Relaxed point defects in Ca2Ti3O8 (C2/m)

Each is one defect in a periodic cell, named by the atoms that it adds and removes. Nearby atoms may have rearranged, and its site needn't be the most stable one. Unless it was free, the lattice is the bulk crystal's, which may come from another functional.

One O vacancy (Ca12O47Ti18, charge +2), relaxed in r2SCAN:
77
Lattice="3.5383 0 -9.4589 5.5668 9.1047 -0.0005 5.5668 -9.1047 -0.0005" pbc="T T T"
Ti 3.541 -0.002 -9.45
O 7.781 -4.381 -8.941
O 7.731 -1.696 -8.922
O 13.325 -1.326 -8.93
O 13.325 1.322 -8.93
O 7.73 1.693 -8.921
O 7.781 4.378 -8.939
Ca 5.753 -3.051 -8.688
Ca 11.277 -0.002 -8.681
Ca 5.754 3.049 -8.688
O 9.599 -3.016 -7.549
O 3.963 -0.001 -7.49
O 9.598 3.015 -7.548
O 9.463 -6.09 -7.294
O 9.268 -0.001 -7.335
O 9.465 6.088 -7.292
Ti 8.436 -1.682 -7.162
Ti 8.436 1.681 -7.163
Ti 8.222 -7.528 -7.08
Ti 8.197 -4.722 -7.074
Ti 8.203 4.722 -7.077
Ti 8.218 7.527 -7.079
O 6.97 -6.082 -6.849
O 6.971 6.077 -6.849
O 6.997 -2.995 -6.678
O 6.995 2.988 -6.677
O 12.496 -0.004 -6.648
Ca 10.714 -3.051 -5.425
Ca 10.714 3.047 -5.424
Ca 4.972 -0.001 -5.342
O 8.687 -4.355 -5.247
O 8.676 -1.671 -5.247
O 3.078 -1.336 -5.205
O 3.077 1.334 -5.206
O 8.675 1.666 -5.246
O 8.687 4.35 -5.246
Ti 7.357 -3.002 -4.722
Ti 12.851 -0.002 -4.708
Ti 7.359 3 -4.726
O 6.002 -1.693 -4.259
O 6 1.691 -4.257
O 6.018 -4.355 -4.238
O 11.538 -1.332 -4.204
O 11.538 1.328 -4.204
O 6.018 4.352 -4.238
Ca 3.99 -3.05 -3.993
Ca 9.558 -0.002 -3.953
Ca 3.99 3.046 -3.993
O 7.73 -3.016 -2.817
O 2.141 -0.001 -2.795
O 7.729 3.013 -2.816
O 7.708 -6.084 -2.587
O 7.707 -0.001 -2.576
O 7.708 6.08 -2.587
Ti 6.488 -4.686 -2.408
Ti 6.471 -1.41 -2.382
Ti 6.47 1.408 -2.385
Ti 6.489 4.682 -2.41
Ti 6.448 -7.508 -2.337
Ti 6.447 7.504 -2.336
O 5.217 -6.062 -2.156
O 5.204 -0.002 -2.221
O 5.218 6.057 -2.155
O 5.142 -3.03 -1.95
O 10.741 -0.003 -1.893
O 5.141 3.027 -1.95
Ca 8.916 -3.017 -0.763
Ca 3.375 -0.002 -0.802
Ca 8.916 3.013 -0.764
O 6.898 -4.361 -0.523
O 6.866 -1.694 -0.521
O 1.341 -1.339 -0.484
O 1.341 1.336 -0.484
O 6.865 1.691 -0.519
O 6.9 4.358 -0.523
Ti 5.528 -3.082 -0.138
Ti 5.533 3.079 -0.139

One O vacancy (Ca12O47Ti18, charge +3, atomic moments summing to 0.9 μB), loosely relaxed in r2SCAN:
77
Lattice="3.5383 0 -9.4589 5.5668 9.1047 -0.0005 5.5668 -9.1047 -0.0005" pbc="T T T"
Ti 3.547 -0.002 -9.451
O 7.774 -4.354 -8.937
O 7.751 -1.67 -8.923
O 13.333 -1.325 -8.937
O 13.334 1.322 -8.937
O 7.752 1.667 -8.923
O 7.774 4.351 -8.937
Ca 5.736 -3.05 -8.693
Ca 11.316 -0.002 -8.716
Ca 5.736 3.047 -8.693
O 9.584 -3.043 -7.54
O 3.957 -0.001 -7.488
O 9.584 3.042 -7.54
O 9.129 -0.001 -7.404
O 9.462 -6.097 -7.297
O 9.463 6.096 -7.296
Ti 8.215 -7.542 -7.08
Ti 8.205 -4.75 -7.072
Ti 8.371 -1.771 -7.139
Ti 8.372 1.769 -7.139
Ti 8.207 4.747 -7.072
Ti 8.214 7.539 -7.081
O 6.964 -6.089 -6.859
O 6.964 6.085 -6.86
O 6.97 -2.997 -6.668
O 12.479 -0.003 -6.656
O 6.97 2.993 -6.668
Ca 10.72 -3.05 -5.427
Ca 10.72 3.047 -5.426
O 8.684 -4.35 -5.251
O 8.7 -1.648 -5.268
Ca 4.976 -0.002 -5.346
O 8.7 1.645 -5.267
O 8.684 4.346 -5.25
O 3.073 -1.336 -5.211
O 3.073 1.332 -5.211
Ti 7.356 -3.01 -4.688
Ti 12.849 -0.002 -4.707
Ti 7.356 3.006 -4.689
O 6.019 -1.689 -4.254
O 6.019 1.686 -4.254
O 6.03 -4.349 -4.24
O 11.536 -1.33 -4.202
O 11.537 1.327 -4.203
O 6.03 4.346 -4.241
Ca 3.99 -3.045 -3.996
Ca 3.99 3.042 -3.996
Ca 9.56 -0.002 -3.915
O 7.746 -3.009 -2.814
O 2.141 -0.002 -2.8
O 7.746 3.006 -2.815
O 7.712 -6.083 -2.589
O 7.712 6.08 -2.59
O 7.709 -0.001 -2.549
Ti 6.49 -4.696 -2.408
Ti 6.469 -1.407 -2.372
Ti 6.469 1.405 -2.373
Ti 6.491 4.692 -2.409
Ti 6.453 -7.51 -2.34
Ti 6.452 7.506 -2.34
O 5.222 -6.057 -2.161
O 5.207 -0.002 -2.217
O 5.222 6.052 -2.16
O 5.156 -3.032 -1.949
O 10.75 -0.002 -1.891
O 5.156 3.029 -1.949
Ca 8.93 -3.025 -0.757
Ca 3.364 -0.002 -0.823
Ca 8.931 3.021 -0.757
O 6.911 -4.367 -0.523
O 6.87 -1.699 -0.509
O 1.35 -1.338 -0.489
O 1.351 1.334 -0.489
O 6.869 1.696 -0.508
O 6.912 4.364 -0.524
Ti 5.561 -3.099 -0.141
Ti 5.562 3.096 -0.141

One Ca vacancy (Ca11O48Ti18, charge -2), loosely relaxed in r2SCAN:
77
Lattice="3.5383 0 -9.4589 5.5668 9.1047 -0.0005 5.5668 -9.1047 -0.0005" pbc="T T T"
Ti 9.136 -3.049 -9.44
Ti 9.14 3.043 -9.439
O 7.773 -4.377 -8.961
O 7.764 -1.715 -8.978
O 13.322 -1.344 -8.969
O 13.322 1.341 -8.971
O 7.764 1.709 -8.979
O 7.774 4.371 -8.96
Ca 5.767 -3.024 -8.686
Ca 11.342 -0.003 -8.696
Ca 5.768 3.018 -8.684
O 9.522 -3.04 -7.555
O 9.524 3.033 -7.556
O 3.879 0 -7.542
O 9.481 -6.077 -7.303
O 9.464 -0.004 -7.326
O 9.481 6.074 -7.305
Ti 8.308 -7.535 -7.061
Ti 8.196 -4.662 -7.074
Ti 8.186 -1.414 -7.106
Ti 8.193 1.403 -7.109
Ti 8.195 4.66 -7.075
Ti 8.308 7.533 -7.07
O 7.001 -0.004 -6.96
O 6.988 -6.071 -6.901
O 6.987 6.066 -6.902
O 6.958 -3.06 -6.657
O 12.485 -0.003 -6.657
O 6.957 3.057 -6.657
Ca 10.683 -3.033 -5.519
Ca 10.682 3.028 -5.519
O 8.702 -4.384 -5.234
O 8.683 -1.696 -5.246
O 2.959 -1.398 -5.208
O 2.957 1.392 -5.206
O 8.682 1.689 -5.248
O 8.702 4.378 -5.235
Ti 12.887 -0.008 -4.76
Ti 7.33 -2.998 -4.721
Ti 7.328 2.991 -4.73
O 6.003 -4.384 -4.241
O 6.037 -1.721 -4.19
O 11.491 -1.336 -4.205
O 11.49 1.332 -4.207
O 6.036 1.716 -4.192
O 6.002 4.377 -4.243
Ca 4.031 -2.983 -4.007
Ca 9.532 -0.003 -3.958
Ca 4.03 2.977 -4.006
O 7.764 -3.075 -2.809
O 2.133 -0.002 -2.806
O 7.761 3.066 -2.809
O 7.701 -6.089 -2.614
O 7.692 -0.003 -2.566
O 7.7 6.083 -2.615
Ti 6.444 -7.502 -2.383
Ti 6.475 -4.645 -2.385
Ti 6.429 -1.42 -2.376
Ti 6.432 1.42 -2.379
Ti 6.476 4.638 -2.388
Ti 6.442 7.495 -2.373
O 5.223 -6.061 -2.131
O 5.212 -0.003 -2.076
O 5.223 6.053 -2.129
O 5.193 -3.044 -1.928
O 10.716 -0.003 -1.918
O 5.194 3.035 -1.929
Ca 8.917 -3.046 -0.76
Ca 3.314 -0.003 -0.751
Ca 8.917 3.041 -0.762
O 6.929 -4.394 -0.507
O 6.93 -1.719 -0.494
O 1.335 -1.341 -0.504
O 1.335 1.336 -0.503
O 6.93 1.714 -0.494
O 6.929 4.389 -0.508
Ti 11.087 0.006 -0.008

One Ti vacancy (Ca12O48Ti17, charge -4), loosely relaxed in r2SCAN:
77
Lattice="3.5383 0 -9.4589 5.5668 9.1047 -0.0005 5.5668 -9.1047 -0.0005" pbc="T T T"
Ti 9.033 -9.035 -9.357
Ti 9.11 -3.006 -9.421
O 13.289 1.254 -9.186
O 7.804 -4.317 -9.009
O 7.756 -1.66 -8.974
O 13.297 -1.382 -8.974
O 7.739 1.687 -8.975
O 7.744 4.351 -8.983
Ca 5.753 -3.023 -8.661
Ca 5.72 3.04 -8.653
Ca 11.399 0.043 -8.639
O 9.518 -2.877 -7.556
O 4.035 -0.33 -7.589
O 9.479 2.989 -7.565
O 9.465 0.038 -7.314
O 9.475 5.961 -7.303
O 9.647 -5.821 -7.217
Ti 8.219 -4.815 -7.097
Ti 8.219 -1.421 -7.095
Ti 8.221 1.439 -7.096
Ti 8.218 4.645 -7.095
Ti 8.222 7.538 -7.099
O 6.79 -5.82 -6.976
O 6.976 0.038 -6.877
O 6.964 5.961 -6.889
O 6.92 -2.875 -6.635
O 12.407 -0.33 -6.604
O 6.962 2.989 -6.627
Ca 5.042 0.043 -5.553
Ca 10.686 -3.023 -5.53
Ca 10.719 3.041 -5.539
O 8.636 -4.318 -5.185
O 8.686 -1.66 -5.217
O 3.142 -1.381 -5.22
O 8.702 1.686 -5.217
O 8.697 4.351 -5.209
O 3.152 1.253 -5.006
Ti 7.41 -9.036 -4.837
Ti 7.33 -3.006 -4.772
Ti 7.362 3.023 -4.72
O 5.975 -4.35 -4.219
O 5.964 -1.655 -4.223
O 11.516 -1.374 -4.187
O 11.547 1.342 -4.233
O 6.01 1.691 -4.233
O 6.004 4.368 -4.241
Ca 4.003 -3.033 -3.961
Ca 9.599 -0.005 -3.957
Ca 3.997 3.046 -4.035
O 7.722 -2.992 -2.811
O 2.132 -0.014 -2.789
O 7.742 3.016 -2.796
O 7.688 -6.059 -2.606
O 7.694 0.014 -2.612
O 7.698 6.029 -2.616
Ti 6.452 -7.55 -2.369
Ti 6.45 -4.657 -2.366
Ti 6.452 -1.434 -2.367
Ti 6.451 1.423 -2.366
Ti 6.451 4.667 -2.367
Ti 6.451 7.542 -2.367
O 5.214 -6.06 -2.127
O 5.208 0.013 -2.121
O 5.204 6.028 -2.119
O 5.181 -2.993 -1.923
O 10.77 -0.015 -1.944
O 5.161 3.016 -1.937
Ca 8.899 -3.034 -0.773
Ca 3.304 -0.005 -0.775
Ca 8.906 3.047 -0.698
O 6.927 -4.35 -0.513
O 6.938 -1.656 -0.51
O 1.387 -1.375 -0.548
O 1.355 1.341 -0.501
O 6.892 1.691 -0.5
O 6.898 4.369 -0.493
Ti 5.542 3.023 -0.012

One Ti vacancy (Ca12O48Ti17, charge -3, atomic moments summing to 0.8 μB), loosely relaxed in r2SCAN:
77
Lattice="3.5383 0 -9.4589 5.5668 9.1047 -0.0005 5.5668 -9.1047 -0.0005" pbc="T T T"
Ti 9.031 -9.021 -9.352
Ti 9.113 -3 -9.443
O 13.303 1.287 -9.148
O 7.785 -4.322 -8.982
O 7.764 -1.668 -8.966
O 13.304 -1.371 -8.975
O 7.751 1.684 -8.971
O 7.755 4.34 -8.982
Ca 5.727 -2.983 -8.689
Ca 5.772 3.023 -8.709
Ca 11.415 0.044 -8.641
O 4.035 -0.326 -7.589
O 9.508 -2.943 -7.545
O 9.494 2.981 -7.546
O 9.471 0.018 -7.322
O 9.485 5.965 -7.3
O 9.566 -5.878 -7.227
Ti 8.218 -4.68 -7.097
Ti 8.22 -1.403 -7.095
Ti 8.221 1.423 -7.096
Ti 8.219 4.662 -7.096
Ti 8.221 7.538 -7.097
O 6.872 -5.879 -6.966
O 6.969 0.018 -6.869
O 6.955 5.964 -6.892
O 6.931 -2.943 -6.647
O 12.406 -0.325 -6.604
O 6.946 2.98 -6.646
Ca 5.026 0.044 -5.551
Ca 10.712 -2.983 -5.503
Ca 10.668 3.023 -5.482
O 8.654 -4.323 -5.21
O 8.676 -1.668 -5.225
O 3.137 -1.371 -5.217
O 8.689 1.684 -5.221
O 8.686 4.339 -5.21
O 3.138 1.286 -5.044
Ti 7.41 -9.023 -4.842
Ti 7.327 -3.001 -4.748
Ti 7.337 3.021 -4.722
O 5.986 -4.359 -4.232
O 5.976 -1.664 -4.229
O 11.515 -1.352 -4.178
O 11.542 1.353 -4.233
O 5.998 1.688 -4.229
O 5.992 4.365 -4.242
Ca 3.993 -3.033 -3.973
Ca 9.597 -0.006 -3.957
Ca 3.985 3.043 -4.001
O 7.717 -3.005 -2.81
O 2.132 0.002 -2.794
O 7.73 3.013 -2.804
O 7.699 -6.056 -2.587
O 7.698 0.005 -2.61
O 7.704 6.032 -2.615
Ti 6.452 -7.546 -2.368
Ti 6.45 -4.672 -2.366
Ti 6.452 -1.419 -2.367
Ti 6.451 1.415 -2.366
Ti 6.451 4.682 -2.367
Ti 6.451 7.542 -2.367
O 5.203 -6.057 -2.146
O 5.205 0.004 -2.122
O 5.198 6.031 -2.118
O 5.185 -3.006 -1.923
O 10.771 0.001 -1.939
O 5.173 3.012 -1.929
Ca 8.909 -3.033 -0.76
Ca 3.305 -0.006 -0.776
Ca 8.917 3.043 -0.732
O 1.388 -1.353 -0.556
O 6.915 -4.359 -0.501
O 6.926 -1.664 -0.504
O 1.361 1.352 -0.501
O 6.905 1.688 -0.504
O 6.91 4.366 -0.492
Ti 5.566 3.021 -0.011

One interstitial O atom (Ca12O49Ti18, charge -2), loosely relaxed in r2SCAN:
79
Lattice="3.5383 0 -9.4589 5.5668 9.1047 -0.0005 5.5668 -9.1047 -0.0005" pbc="T T T"
Ti 9.367 3.056 -9.204
O 7.764 -4.411 -8.955
O 7.677 -1.763 -8.968
O 13.247 -1.231 -8.971
O 13.333 1.416 -8.955
O 7.846 1.721 -8.975
O 7.851 4.385 -8.974
Ca 5.876 3.057 -8.708
Ca 5.637 -3.123 -8.626
Ca 11.207 0.13 -8.625
O 9.979 1.923 -7.697
O 9.987 4.185 -7.697
O 9.464 -3.089 -7.544
O 3.902 0.1 -7.543
O 9.538 -6.049 -7.296
O 9.454 -0.365 -7.197
O 9.453 6.475 -7.197
Ti 8.273 -7.463 -7.103
Ti 8.258 -4.64 -7.111
Ti 8.076 -1.526 -7.067
Ti 8.338 1.283 -7.138
Ti 8.349 4.832 -7.134
Ti 8.071 7.641 -7.087
O 6.924 -0.066 -6.937
O 6.926 6.178 -6.94
O 7.055 -6.053 -6.831
O 7.187 3.048 -6.771
O 6.91 -3.13 -6.617
O 12.479 0.128 -6.618
Ca 10.673 3.053 -5.665
Ca 10.65 -2.962 -5.522
Ca 5.083 -0.039 -5.522
O 8.699 1.679 -5.269
O 8.699 4.428 -5.273
O 8.7 -4.361 -5.2
O 8.588 -1.728 -5.157
O 3.026 -1.27 -5.156
O 3.136 1.365 -5.201
Ti 7.35 3.05 -4.845
Ti 7.342 -9.031 -4.692
Ti 7.335 -3.09 -4.688
O 5.996 1.723 -4.338
O 5.996 4.385 -4.337
O 5.977 -4.412 -4.198
O 5.944 -1.722 -4.221
O 11.513 -1.274 -4.221
O 11.548 1.416 -4.201
Ca 3.984 -3.021 -3.977
Ca 9.552 0.023 -3.979
Ca 3.997 3.055 -3.975
O 7.755 3.054 -2.928
O 7.708 -3.032 -2.776
O 2.143 0.04 -2.778
O 7.652 -0.001 -2.67
O 7.651 6.112 -2.667
O 7.714 -6.048 -2.552
Ti 6.461 -7.473 -2.355
Ti 6.435 -1.368 -2.383
Ti 6.405 1.506 -2.426
Ti 6.407 4.599 -2.429
Ti 6.433 7.477 -2.373
Ti 6.452 -4.623 -2.336
O 5.178 0.044 -2.172
O 5.179 6.064 -2.174
O 5.239 -6.051 -2.101
O 5.232 3.054 -1.977
O 5.142 -3.07 -1.91
O 10.71 0.075 -1.913
Ca 8.943 3.055 -0.86
Ca 8.898 -2.998 -0.725
Ca 3.328 0.002 -0.726
O 7.02 1.739 -0.666
O 7.02 4.369 -0.666
O 6.931 -4.34 -0.473
O 6.845 -1.646 -0.504
O 1.278 -1.348 -0.503
O 1.365 1.347 -0.474
Ti 5.53 -3.021 -0.007
Ti 11.103 0.048 -0.016

One interstitial O atom (Ca12O49Ti18, charge -1, atomic moments summing to 0.9 μB), loosely relaxed in r2SCAN:
79
Lattice="3.5383 0 -9.4589 5.5668 9.1047 -0.0005 5.5668 -9.1047 -0.0005" pbc="T T T"
Ti 9.318 3.056 -9.288
O 7.689 -1.751 -8.967
O 13.255 -1.242 -8.97
O 7.831 1.726 -8.973
O 7.834 4.383 -8.972
O 7.772 -4.402 -8.948
O 13.339 1.407 -8.948
Ca 5.84 3.056 -8.731
Ca 5.683 -3.112 -8.644
Ca 11.246 0.12 -8.644
O 9.974 2.056 -7.675
O 9.977 4.054 -7.674
O 9.47 -3.052 -7.538
O 3.905 0.057 -7.537
O 9.532 -6.052 -7.302
O 9.422 -0.23 -7.268
O 9.425 6.34 -7.269
Ti 8.264 -7.462 -7.096
Ti 8.258 -4.643 -7.104
Ti 8.132 -1.516 -7.084
Ti 8.228 1.323 -7.115
Ti 8.234 4.79 -7.112
Ti 8.129 7.626 -7.099
O 6.928 -0.047 -6.922
O 6.928 6.156 -6.924
O 7.053 -6.053 -6.814
O 7.132 3.054 -6.759
O 6.92 -3.101 -6.625
O 12.485 0.097 -6.626
Ca 10.689 3.053 -5.581
Ca 10.654 -2.977 -5.502
Ca 5.088 -0.023 -5.502
O 8.682 1.689 -5.267
O 8.683 4.42 -5.268
O 8.7 -4.354 -5.205
O 8.619 -1.708 -5.191
O 3.053 -1.291 -5.192
O 3.134 1.354 -5.205
Ti 7.358 3.053 -4.782
Ti 7.34 -9.05 -4.704
Ti 7.339 -3.067 -4.701
O 5.991 1.728 -4.315
O 5.992 4.381 -4.314
O 5.987 -4.394 -4.204
O 5.959 -1.714 -4.225
O 11.525 -1.284 -4.225
O 11.556 1.396 -4.207
Ca 3.989 -3.02 -3.974
Ca 9.556 0.024 -3.975
Ca 3.991 3.054 -3.969
O 7.764 3.058 -2.909
O 7.718 -3.021 -2.786
O 2.152 0.026 -2.787
O 7.657 0.005 -2.661
O 7.658 6.108 -2.659
O 7.713 -6.049 -2.55
Ti 6.465 -7.478 -2.359
Ti 6.45 -1.38 -2.383
Ti 6.402 1.486 -2.419
Ti 6.402 4.627 -2.421
Ti 6.449 7.49 -2.375
Ti 6.459 -4.623 -2.346
O 5.187 0.036 -2.172
O 5.185 6.074 -2.171
O 5.239 -6.052 -2.121
O 5.15 -3.06 -1.913
O 10.716 0.064 -1.914
O 5.23 3.056 -1.948
Ca 8.949 3.056 -0.846
Ca 8.903 -2.996 -0.737
Ca 3.335 0.001 -0.738
O 7.008 1.731 -0.65
O 7.008 4.379 -0.65
O 6.928 -4.336 -0.481
O 6.859 -1.648 -0.503
O 1.292 -1.345 -0.501
O 1.362 1.342 -0.481
Ti 5.54 -3.016 -0.019
Ti 11.108 0.037 -0.023

One interstitial Ca atom (Ca13O48Ti18, charge +2), loosely relaxed in r2SCAN:
79
Lattice="3.5383 0 -9.4589 5.5668 9.1047 -0.0005 5.5668 -9.1047 -0.0005" pbc="T T T"
Ti 9.333 -3.055 -9.373
Ti 3.593 -0.065 -9.378
O 7.916 -1.64 -8.976
O 7.764 -4.396 -8.909
O 13.361 -1.372 -8.927
O 13.33 1.3 -8.925
O 7.785 1.75 -8.925
O 7.762 4.392 -8.905
Ca 11.319 -0.02 -8.676
Ca 5.746 3.009 -8.661
Ca 11.105 4.773 -7.764
O 9.562 -3.115 -7.497
O 3.913 -0.03 -7.505
O 9.532 3.081 -7.484
O 9.474 -6.125 -7.27
O 9.461 0.004 -7.278
O 9.403 6.039 -7.153
Ti 8.099 -7.506 -7.072
Ti 8.397 -4.667 -7.058
Ti 8.102 -1.407 -7.117
Ti 8.299 1.415 -7.07
Ti 8.229 7.479 -7.064
Ti 8.043 4.638 -7.001
O 6.963 0.035 -6.907
O 6.937 -6.006 -6.837
O 6.907 6.099 -6.838
O 6.977 -2.994 -6.64
O 12.492 0.047 -6.633
O 6.919 3.043 -6.626
Ca 5.101 0.018 -5.502
Ca 10.667 -3.001 -5.426
Ca 10.61 2.948 -5.287
O 8.691 -4.366 -5.194
O 8.662 -1.688 -5.227
O 3.092 -1.304 -5.202
O 3.079 1.35 -5.217
O 8.639 1.663 -5.198
O 8.622 4.326 -5.174
Ti 7.382 -3.003 -4.712
Ti 1.791 0.023 -4.694
Ti 7.292 2.978 -4.694
O 5.979 -4.359 -4.247
O 5.982 -1.683 -4.203
O 11.535 -1.308 -4.224
O 11.528 1.297 -4.17
O 5.952 1.674 -4.178
O 5.947 4.339 -4.223
Ca 3.99 -3.034 -4.066
Ca 9.517 -0.022 -3.937
Ca 3.962 3.01 -3.943
O 7.684 -3.042 -2.796
O 2.149 0.027 -2.78
O 7.685 3.013 -2.788
O 7.645 6.064 -2.711
O 7.668 -6.076 -2.581
O 7.666 -0.01 -2.543
Ti 6.432 -4.662 -2.411
Ti 6.392 -1.43 -2.37
Ti 6.394 4.642 -2.417
Ti 6.329 7.552 -2.392
Ti 6.441 -7.504 -2.335
Ti 6.453 1.394 -2.319
O 5.177 -6.065 -2.195
O 5.171 6.068 -2.186
O 5.184 -0.012 -2.088
O 5.112 -3.035 -1.854
O 10.726 -0.042 -1.893
O 5.145 3.086 -1.879
Ca 8.95 -3.051 -0.78
Ca 8.955 2.902 -0.803
Ca 2.986 -2.948 -0.709
Ca 3.342 0.126 -0.717
O 6.945 -4.408 -0.51
O 6.983 -1.738 -0.487
O 1.395 -1.35 -0.535
O 1.318 1.336 -0.471
O 6.888 1.718 -0.469
O 6.982 4.425 -0.497
Ti 5.512 3.059 -0.013

One interstitial Ti atom (Ca12O48Ti19, charge +4), relaxed in r2SCAN:
79
Lattice="3.5383 0 -9.4589 5.5668 9.1047 -0.0005 5.5668 -9.1047 -0.0005" pbc="T T T"
Ti 9.106 -2.99 -9.457
O 7.845 -4.602 -9.055
O 13.411 1.566 -9.058
O 7.743 -1.782 -8.978
O 13.31 -1.256 -8.979
O 7.823 1.671 -8.928
O 7.823 4.4 -8.927
Ca 5.74 -3.052 -8.735
Ca 11.306 0.017 -8.736
Ca 6.088 3.037 -8.553
O 9.49 -6.072 -7.552
O 9.462 -3.081 -7.551
O 3.895 0.047 -7.552
O 9.533 3.038 -7.531
O 9.508 -0.055 -7.306
O 9.509 6.124 -7.304
Ti 8.244 -1.413 -7.103
Ti 8.311 1.408 -7.05
Ti 8.241 7.477 -7.1
Ti 8.191 -7.544 -6.99
Ti 8.181 -4.6 -6.99
Ti 8.316 4.657 -7.05
O 7.021 -0.016 -6.9
O 7.021 6.083 -6.899
O 7.026 -6.074 -6.817
O 6.949 -3.116 -6.664
O 12.516 0.075 -6.665
O 7.025 3.033 -6.611
Ca 10.717 -3.027 -5.533
Ca 5.151 -0.013 -5.532
Ca 10.69 3.033 -5.518
O 8.703 -4.394 -5.239
O 8.664 -1.721 -5.234
O 3.096 -1.317 -5.233
O 3.138 1.355 -5.239
O 8.7 1.686 -5.211
O 8.7 4.38 -5.21
Ti 7.339 -2.985 -4.731
Ti 7.337 3.033 -4.727
Ti 7.334 9.052 -4.736
O 5.969 -4.393 -4.221
O 6.012 -1.72 -4.225
O 11.578 -1.317 -4.227
O 11.535 1.354 -4.223
O 5.973 1.686 -4.246
O 5.974 4.38 -4.247
Ca 3.957 -3.026 -3.926
Ca 9.522 -0.014 -3.925
Ca 3.984 3.033 -3.942
O 7.725 -3.117 -2.796
O 2.157 0.079 -2.795
O 7.647 3.034 -2.842
O 7.646 -6.072 -2.647
O 7.652 -0.015 -2.557
O 7.654 6.084 -2.558
Ti 6.489 -7.549 -2.474
Ti 6.49 -4.6 -2.474
Ti 6.425 -1.416 -2.356
Ti 6.366 1.403 -2.407
Ti 6.358 4.659 -2.407
Ti 6.434 7.479 -2.358
O 5.164 -0.057 -2.152
O 5.165 6.126 -2.154
O 5.18 -6.07 -1.908
O 5.214 -3.079 -1.909
O 10.779 0.048 -1.909
O 5.135 3.041 -1.926
Ca 8.579 3.037 -0.897
Ca 8.932 -3.055 -0.725
Ca 3.366 0.018 -0.722
O 6.931 -1.783 -0.481
O 1.364 -1.253 -0.481
O 6.844 1.67 -0.528
O 6.845 4.401 -0.528
O 6.829 -4.604 -0.405
O 1.263 1.569 -0.403
Ti 5.569 -6.074 -0.008
Ti 5.562 3.036 -0.003
Ti 5.565 9.055 0

One interstitial Ti atom (Ca12O48Ti19, charge +3, atomic moments summing to 0.9 μB), loosely relaxed in r2SCAN:
79
Lattice="3.5383 0 -9.4589 5.5668 9.1047 -0.0005 5.5668 -9.1047 -0.0005" pbc="T T T"
Ti 9.106 -2.983 -9.457
Ti 9.105 9.049 -9.458
O 7.831 -4.545 -9.027
O 7.742 -1.76 -8.973
O 13.309 -1.278 -8.974
O 13.397 1.507 -9.028
O 7.815 1.675 -8.934
O 7.816 4.395 -8.934
Ca 5.753 -3.057 -8.729
Ca 11.32 0.021 -8.73
Ca 6.043 3.036 -8.572
O 9.478 -6.071 -7.48
O 9.47 -3.054 -7.544
O 3.903 0.019 -7.544
O 9.528 3.036 -7.532
O 9.504 -0.042 -7.31
O 9.505 6.111 -7.309
Ti 8.243 -1.414 -7.098
Ti 8.298 1.408 -7.059
Ti 8.301 4.659 -7.058
Ti 8.241 7.48 -7.098
Ti 8.192 -7.53 -7.001
Ti 8.186 -4.612 -7
O 7.014 -0.01 -6.893
O 7.014 6.077 -6.893
O 7.003 -6.072 -6.823
O 6.95 -3.094 -6.66
O 12.518 0.054 -6.661
O 7.013 3.033 -6.618
Ca 10.709 -3.027 -5.527
Ca 5.143 -0.012 -5.527
Ca 10.684 3.033 -5.509
O 8.7 -4.384 -5.231
O 8.667 -1.712 -5.232
O 3.1 -1.326 -5.231
O 3.133 1.345 -5.231
O 8.697 1.687 -5.214
O 8.697 4.379 -5.214
Ti 7.337 -2.99 -4.73
Ti 7.336 3.033 -4.73
Ti 7.336 9.057 -4.733
O 5.974 -4.383 -4.227
O 6.008 -1.711 -4.227
O 11.574 -1.326 -4.228
O 11.54 1.345 -4.228
O 5.976 1.687 -4.244
O 5.977 4.38 -4.244
Ca 3.99 3.033 -3.95
Ca 3.965 -3.027 -3.932
Ca 9.531 -0.012 -3.932
O 7.72 -3.093 -2.8
O 2.153 0.056 -2.799
O 7.657 3.033 -2.84
O 7.67 -6.071 -2.637
O 7.661 -0.009 -2.566
O 7.663 6.077 -2.566
Ti 6.483 -7.532 -2.459
Ti 6.485 -4.615 -2.458
Ti 6.426 -1.413 -2.36
Ti 6.378 1.402 -2.4
Ti 6.373 4.662 -2.4
Ti 6.432 7.478 -2.362
O 5.165 -0.043 -2.149
O 5.166 6.111 -2.15
O 5.193 -6.071 -1.979
O 5.205 -3.051 -1.914
O 10.772 0.018 -1.915
O 5.144 3.039 -1.926
Ca 8.628 3.034 -0.885
Ca 8.918 -3.057 -0.731
Ca 3.351 0.021 -0.729
O 6.93 -1.76 -0.486
O 1.364 -1.277 -0.486
O 6.854 1.674 -0.525
O 6.856 4.394 -0.525
O 6.841 -4.545 -0.432
O 1.274 1.509 -0.431
Ti 5.567 -6.072 -0.001
Ti 5.565 3.035 -0.002
